Relaxed structures: In0.3125Ga0.6875Sb/In0.5Al0.5Sb on In0.25Al0.75Sb(001)

Each layer is strained to the substrate's lattice, and an alloy is one quasirandom cell.

A superlattice of the two layers (Al12Ga15In21Sb48), relaxed in r2SCAN:
96
Lattice="8.8459 0 0 0 8.8459 0 0 0 37.9649" pbc="T T T"
In 0.018 4.46 0.791
Ga 4.405 4.462 0.847
In 0.024 8.803 0.785
In 4.403 8.813 0.79
Sb 6.559 4.51 2.374
Sb 6.638 8.753 2.438
Sb 2.285 4.442 2.459
Sb 2.213 8.834 2.528
Ga 2.229 2.229 3.985
In 6.63 2.224 3.983
Ga 2.224 6.622 4.005
Ga 6.62 6.616 3.962
Sb 4.445 6.633 5.487
Sb 8.823 6.62 5.467
Sb 0.091 2.219 5.564
Sb 4.342 2.21 5.581
Ga 4.426 4.451 7.011
Ga 8.843 4.45 7.009
Ga 4.425 8.815 7.015
Ga 8.842 8.813 7.014
Sb 6.62 0.002 8.538
Sb 6.634 4.42 8.516
Sb 2.212 4.513 8.463
Sb 2.222 8.746 8.484
Ga 6.614 2.227 10.044
Ga 2.229 6.616 10.031
Ga 6.619 6.62 10.033
In 2.225 2.218 10.058
Sb 0.015 6.632 11.48
Sb 8.745 2.207 11.598
Sb 4.409 6.56 11.553
Sb 4.515 2.293 11.666
In 0.008 4.46 13.23
Ga 4.422 4.464 13.186
In 0.01 8.802 13.234
In 4.421 8.812 13.228
Sb 2.324 4.418 14.828
Sb 6.527 4.539 14.774
Sb 2.219 0.013 14.95
Sb 6.635 8.73 14.9
Ga 2.255 2.248 16.413
In 6.603 2.248 16.375
Ga 2.249 6.604 16.37
Ga 6.599 6.596 16.421
Sb 0.012 6.534 17.834
Sb 0.081 2.309 17.931
Sb 4.411 6.628 17.943
Sb 4.354 2.213 18.039
Al 4.414 4.449 19.495
Al 0.009 4.453 19.486
In 0.004 8.813 19.479
Al 4.414 8.816 19.492
Sb 2.211 4.453 20.981
Sb 6.635 4.5 20.994
Sb 2.303 8.828 21.075
Sb 6.54 8.771 21.089
Al 6.605 6.605 22.639
In 2.248 2.249 22.696
In 6.605 2.244 22.677
In 2.243 6.608 22.749
Sb 8.726 6.632 24.233
Sb 8.844 2.211 24.333
Sb 4.549 6.537 24.333
Sb 4.433 2.306 24.434
Al 4.461 4.454 25.982
In 8.806 4.455 25.981
In 4.462 8.814 25.973
In 8.803 8.811 25.977
Sb 2.302 4.525 27.529
Sb 6.54 4.427 27.64
Sb 2.21 8.751 27.623
Sb 6.632 0.003 27.734
In 2.241 2.243 29.173
Al 6.607 2.241 29.178
Al 2.24 6.609 29.175
Al 6.609 6.611 29.179
Sb 8.845 6.544 30.64
Sb 8.749 2.3 30.733
Sb 4.427 6.635 30.729
Sb 4.524 2.21 30.821
Al 4.457 4.449 32.276
Al 8.805 4.452 32.279
Al 4.459 8.818 32.285
In 8.803 8.817 32.303
Sb 2.211 4.414 33.701
Sb 2.311 0.016 33.821
Sb 6.627 4.526 33.839
Sb 6.524 8.748 33.956
In 2.249 6.595 35.434
In 2.256 2.26 35.481
In 6.594 2.252 35.494
Al 6.59 6.595 35.522
Sb 8.79 6.629 37.004
Sb 0.009 2.211 37.118
Sb 4.467 6.52 37.14
Sb 4.417 2.329 37.25
